Relaxed crystal structures

NbO2I (Pnma), relaxed in r2SCAN+D4:
{"group": "Pnma", "cell": {"a": 21.185, "b": 3.765, "c": 3.925}, "sites": [["Nb", "4c", 0.0654, 0.25, 0.0481], ["O", "4c", 0.0715, 0.25, 0.5028], ["O", "4c", 0.4682, 0.25, 0.495], ["I", "4c", 0.3269, 0.25, 0.498]]}

NbO2 (P21/c), relaxed in r2SCAN+D4:
{"group": "P2_1/c", "cell": {"a": 5.985, "b": 4.835, "c": 5.688, "beta": 121.81}, "sites": [["Nb", "4e", 0.2309, 0.9772, 0.015], ["O", "4e", 0.1245, 0.2285, 0.2199], ["O", "4e", 0.4048, 0.6993, 0.2963]]}

LiNbO2 (P63/mmc), relaxed in r2SCAN+D4:
{"group": "P6_3/mmc", "cell": {"a": 2.898, "c": 10.391}, "sites": [["Li", "2a", 0, 0, 0], ["Nb", "2d", "1/3", "2/3", 0.75], ["O", "4f", "1/3", "2/3", 0.1227]]}

LaNb3O6 (Immm), relaxed in r2SCAN+D4:
{"group": "Immm", "cell": {"a": 7.166, "b": 10.322, "c": 6.902}, "sites": [["La", "4j", 0.5, 0, 0.2452], ["Nb", "4i", 0, 0, 0.1839], ["Nb", "8n", 0.2287, 0.2239, 0], ["O", "16o", 0.1986, 0.135, 0.2708], ["O", "4g", 0, 0.3394, 0], ["O", "4h", 0, 0.3269, 0.5]]}

LiNb3O6 (Immm), relaxed in r2SCAN+D4:
{"group": "Immm", "cell": {"a": 7.071, "b": 10.14, "c": 6.469}, "sites": [["Li", "4j", 0.5, 0, 0.2805], ["Nb", "4i", 0, 0, 0.2018], ["Nb", "8n", 0.2293, 0.2213, 0], ["O", "16o", 0.1944, 0.1346, 0.2758], ["O", "4g", 0, 0.3356, 0], ["O", "4h", 0, 0.3396, 0.5]]}

LiNb3O6 (Immm), relaxed in r2SCAN+D4:
{"group": "Immm", "cell": {"a": 7.119, "b": 10.265, "c": 6.396}, "sites": [["Li", "4f", 0.1678, 0.5, 0], ["Nb", "4i", 0, 0, 0.2035], ["Nb", "8n", 0.234, 0.2161, 0], ["O", "16o", 0.1948, 0.1327, 0.2819], ["O", "4g", 0, 0.326, 0], ["O", "4h", 0, 0.3274, 0.5]]}

NbO2 (Immm), relaxed in r2SCAN+D4:
{"group": "Immm", "cell": {"a": 7.174, "b": 10.338, "c": 6.41}, "sites": [["Nb", "4i", 0, 0, 0.2087], ["Nb", "8n", 0.2373, 0.2186, 0], ["O", "16o", 0.1873, 0.1362, 0.2748], ["O", "4g", 0, 0.3047, 0], ["O", "4h", 0, 0.3231, 0.5]]}

Ta2NbO6 (Immm), relaxed in r2SCAN+D4:
{"group": "Immm", "cell": {"a": 7.185, "b": 10.335, "c": 6.379}, "sites": [["Nb", "4i", 0, 0, 0.2082], ["Ta", "8n", 0.2387, 0.2204, 0], ["O", "16o", 0.1875, 0.137, 0.2762], ["O", "4g", 0, 0.3044, 0], ["O", "4h", 0, 0.3257, 0.5]]}

Ta2NbO6 (Immm), relaxed in r2SCAN:
{"group": "Immm", "cell": {"a": 7.194, "b": 10.357, "c": 6.39}, "sites": [["Nb", "4i", 0, 0, 0.2078], ["Ta", "8n", 0.2386, 0.2204, 0], ["O", "16o", 0.1874, 0.1371, 0.2757], ["O", "4g", 0, 0.3042, 0], ["O", "4h", 0, 0.3249, 0.5]]}

Nb2O3 (C2/c), relaxed in r2SCAN+D4:
{"group": "I2/a", "cell": {"a": 7.932, "b": 5.308, "c": 5.757, "beta": 108.18}, "sites": [["Nb", "8f", 0.3458, -0.0128, 0.3231], ["O", "8f", 0.4167, 0.8355, 0.682], ["O", "4e", 0.25, 0.2963, 0.5]]}

Li2NbO3 (C2/m), relaxed in r2SCAN+D4:
{"group": "C2/m", "cell": {"a": 5.201, "b": 8.812, "c": 5.201, "beta": 107.78}, "sites": [["Nb", "4g", 0, 0.1495, 0], ["Li", "2b", 0, 0.5, 0], ["Li", "2c", 0, 0, 0.5], ["Li", "4h", 0, 0.6564, 0.5], ["O", "4i", 0.2543, 0, 0.2636], ["O", "8j", 0.2625, 0.3269, 0.2276]]}

AlNb2O6 (Cmmm), relaxed in r2SCAN+D4:
{"group": "Cmmm", "cell": {"a": 6.574, "b": 6.547, "c": 8.931}, "sites": [["Al", "2a", 0, 0, 0], ["Al", "2c", 0.5, 0, 0.5], ["Nb", "4k", 0, 0, 0.3471], ["Nb", "4l", 0, 0.5, 0.1688], ["O", "4g", 0.2998, 0, 0], ["O", "4j", 0, 0.2251, 0.5], ["O", "8n", 0, 0.1959, 0.1577], ["O", "8o", 0.3048, 0, 0.3385]]}

NbO2 (P21/c), relaxed in r2SCAN+D4:
{"group": "P2_1/n", "cell": {"a": 5.633, "b": 5.09, "c": 4.888, "beta": 87.96}, "sites": [["Nb", "4e", 0.1445, 0.2088, -0.0118], ["O", "4e", 0.3546, 0.3939, 0.2633], ["O", "4e", 0.3722, 0.0846, 0.7217]]}

TiNbO4 (C2/m), relaxed in r2SCAN+D4:
{"group": "C2/m", "cell": {"a": 9.442, "b": 5.951, "c": 4.709, "beta": 91.44}, "sites": [["Ti", "4i", 0.2297, 0, 0.5036], ["Nb", "4g", 0, 0.2756, 0], ["O", "4i", 0.102, 0, 0.8016], ["O", "4i", 0.3916, 0, 0.2292], ["O", "8j", 0.1529, 0.2519, 0.3027]]}

TiNbO4 (P-1), relaxed in r2SCAN+D4:
{"group": "P-1", "cell": {"a": 5.574, "b": 5.011, "c": 4.696, "alpha": 91.35, "beta": 89.14, "gamma": 91.8}, "sites": [["Nb", "2i", 0.1503, 0.2191, 0.9949], ["Ti", "2i", 0.34, 0.7285, 0.5116], ["O", "2i", 0.3768, 0.4124, 0.2865], ["O", "2i", 0.1385, 0.9049, 0.2572], ["O", "2i", 0.3767, 0.0798, 0.7303], ["O", "2i", 0.1243, 0.5882, 0.7779]]}

HfNbO4 (P-1), relaxed in r2SCAN+D4:
{"group": "P-1", "cell": {"a": 5.701, "b": 5.177, "c": 4.89, "alpha": 93.32, "beta": 88.45, "gamma": 92.46}, "sites": [["Nb", "2i", 0.1399, 0.2173, 1.0016], ["Hf", "2i", 0.3335, 0.7318, 0.507], ["O", "2i", 0.3828, 0.3987, 0.2785], ["O", "2i", 0.1317, 0.9187, 0.2503], ["O", "2i", 0.3731, 0.0928, 0.734], ["O", "2i", 0.1058, 0.5793, 0.7828]]}

NbMoO4 (C2/m), relaxed in r2SCAN+D4:
{"group": "C2/m", "cell": {"a": 9.446, "b": 5.997, "c": 4.809, "beta": 91.89}, "sites": [["Nb", "4i", 0.2459, 0, 0.442], ["Mo", "4g", 0, 0.2138, 0], ["O", "4i", 0.1064, 0, 0.7584], ["O", "4i", 0.3971, 0, 0.1846], ["O", "8j", 0.1516, 0.2686, 0.3071]]}
